Relaxed structures: AlAs0.125Sb0.875/AlAs0.875Sb0.125 on AlAs0.5Sb0.5(110)

Each layer is strained to the substrate's lattice, and an alloy is one quasirandom cell.

Bulk AlAs0.125Sb0.875, strained in its (110) plane (16 Al, 2 As and 14 Sb atoms), relaxed in r2SCAN+rVV10:
32
Lattice="8.3651 0 0 0 11.83 0 0 0 8.8199" pbc="T T T"
Al 4.168 0.06 1.108
Sb 2.074 4.359 1.115
Sb 6.29 4.38 1.127
Al 0.009 5.94 1.101
Al 4.172 5.912 1.113
Sb 2.068 10.356 1.12
Sb 6.298 10.36 1.121
Al 0.018 0.145 1.218
As 0.029 1.493 3.329
Sb 4.167 1.494 3.325
Al 6.384 2.897 3.317
Sb 0.015 7.335 3.33
Sb 4.165 7.33 3.329
Al 2.092 8.901 3.308
Al 6.272 8.874 3.321
Al 1.995 2.982 3.409
Al 0.001 0.122 5.403
Al 4.185 0.032 5.509
As 2.07 4.378 5.488
Sb 6.285 4.391 5.493
Al 0.104 5.845 5.511
Al 4.07 5.82 5.497
Sb 2.067 10.355 5.496
Sb 6.3 10.352 5.496
Al 2.076 3.069 7.603
Sb 0.021 1.461 7.704
Sb 4.157 1.486 7.701
Al 6.282 2.987 7.715
Sb 0.016 7.336 7.694
Sb 4.165 7.339 7.694
Al 2.075 8.927 7.718
Al 6.289 8.901 7.704

Bulk AlAs0.875Sb0.125, strained in its (110) plane (16 Al, 14 As and 2 Sb atoms), relaxed in r2SCAN+rVV10:
32
Lattice="8.3651 0 0 0 11.83 0 0 0 7.9693" pbc="T T T"
As 2.075 4.485 1.016
As 6.291 4.48 1.014
Al 0.017 5.898 1.013
Al 4.166 5.88 0.998
As 2.076 10.34 1.011
As 6.293 10.333 1.014
Al 0.007 11.815 1.003
Al 4.183 11.725 1.084
Al 6.289 8.747 2.903
As 0.018 1.524 2.97
As 4.165 1.521 2.961
Al 6.279 2.947 2.987
Al 2.087 2.965 2.971
As 0.017 7.385 2.975
As 4.165 7.382 2.975
Al 2.073 8.833 2.983
Al 4.075 11.809 4.879
Al 0.094 0.07 4.979
As 2.075 4.48 4.961
As 6.292 4.481 4.962
Al 0.002 5.917 4.965
Al 4.182 5.899 4.981
As 2.065 10.337 4.966
Sb 6.288 10.352 4.971
As 0.02 1.525 6.994
Sb 4.171 1.526 6.988
Al 1.999 3.047 6.989
Al 6.372 3.026 6.972
As 0.016 7.381 6.988
As 4.165 7.381 6.989
Al 2.09 8.852 6.979
Al 6.274 8.766 7.067

A superlattice of the two layers (64 Al, 32 As and 32 Sb atoms), relaxed in r2SCAN:
128
Lattice="8.3651 0 0 0 11.83 0 0 0 33.5785" pbc="T T T"
Al 0.014 6.046 1.038
Al 4.169 5.969 1.038
Sb 6.313 4.438 1.092
Sb 2.046 10.351 1.093
Al 4.179 0.023 1.17
Al 0.014 0.205 1.156
Sb 2.054 4.429 1.179
Sb 6.326 10.347 1.19
As 0.026 1.526 3.302
Sb 4.168 1.526 3.344
Al 6.385 2.95 3.301
Sb 0.016 7.361 3.33
Sb 4.165 7.357 3.298
Al 2.086 8.938 3.317
Al 1.992 3.023 3.445
Al 6.278 8.9 3.396
Al -0.001 0.161 5.391
Al 4.186 0.079 5.538
As 2.073 4.41 5.522
Sb 6.283 4.417 5.501
Al 0.104 5.871 5.513
Al 4.071 5.857 5.486
Sb 2.07 10.396 5.508
Sb 6.298 10.395 5.547
Al 2.074 3.102 7.634
Sb 0.021 1.493 7.704
Sb 4.157 1.525 7.731
Al 6.285 3.022 7.735
Sb 0.018 7.365 7.7
Sb 4.164 7.374 7.692
Al 6.292 8.931 7.739
Al 2.073 8.963 7.733
Al 4.167 0.088 9.947
Al 4.17 5.948 9.935
Al 0.012 5.977 9.936
Al 0.018 0.177 10.042
Sb 2.073 4.396 9.963
Sb 6.291 4.418 9.973
Sb 2.067 10.383 9.97
Sb 6.298 10.391 9.969
As 0.028 1.534 12.144
Sb 4.166 1.53 12.157
Al 6.382 2.939 12.174
Sb 0.017 7.368 12.168
Sb 4.163 7.36 12.156
Al 2.092 8.939 12.175
Al 6.271 8.905 12.166
Al 1.996 3.02 12.259
Al 0 0.172 14.215
Al 4.186 0.075 14.339
Al 4.072 5.849 14.324
Sb 6.303 10.387 14.335
As 2.067 4.404 14.351
Sb 6.289 4.409 14.379
Al 0.103 5.888 14.356
Sb 2.064 10.389 14.379
Sb 0.015 1.492 16.524
Sb 4.163 1.506 16.548
Al 2.083 3.12 16.498
Sb 4.166 7.361 16.521
Sb 0.015 7.358 16.558
Al 6.283 8.949 16.557
Al 2.082 8.975 16.634
Al 6.277 3.052 16.655
As 2.094 4.428 18.601
As 6.269 10.339 18.596
As 6.268 4.436 18.692
Al 0.012 5.795 18.696
Al 4.168 5.817 18.691
As 2.095 10.348 18.683
Al 0.007 11.738 18.681
Al 4.175 11.748 18.67
Al 6.28 8.711 20.473
As 0.016 1.491 20.609
As 4.165 1.492 20.579
Al 2.089 2.92 20.569
Al 6.275 2.898 20.635
As 0.016 7.353 20.598
As 4.163 7.352 20.623
Al 2.08 8.792 20.609
Al 4.073 11.766 22.488
Al 0.095 0.033 22.611
As 2.073 4.449 22.562
As 6.294 4.451 22.592
Al 0 5.891 22.593
Al 4.183 5.865 22.618
As 2.063 10.298 22.59
Sb 6.291 10.31 22.56
As 0.02 1.49 24.627
Sb 4.172 1.49 24.6
Al 1.999 3.015 24.596
Al 6.374 2.993 24.595
As 4.165 7.349 24.623
As 0.017 7.35 24.616
Al 2.09 8.818 24.604
Al 6.274 8.736 24.677
As 2.075 4.448 26.6
As 6.291 4.444 26.601
Al 4.168 5.846 26.597
Al 0.015 5.864 26.605
As 2.076 10.311 26.598
As 6.293 10.303 26.603
Al 0.007 11.784 26.61
Al 4.183 11.697 26.678
Al 6.288 8.716 28.497
As 0.017 1.487 28.588
As 4.166 1.485 28.567
Al 2.088 2.93 28.562
Al 6.279 2.912 28.569
As 4.165 7.348 28.573
As 0.018 7.353 28.565
Al 2.074 8.797 28.558
As 2.077 4.456 30.546
As 6.29 4.459 30.522
Al 0.002 5.875 30.548
As 2.068 10.304 30.531
Al 4.072 11.769 30.491
Al 0.096 0.016 30.597
Al 4.183 5.864 30.58
Sb 6.284 10.319 30.576
Al 1.989 2.99 32.541
Al 6.386 2.959 32.479
As 0.02 7.37 32.541
Al 2.084 8.796 32.507
As 0.022 1.502 32.594
Sb 4.172 1.513 32.584
As 4.162 7.364 32.576
Al 6.28 8.71 32.654
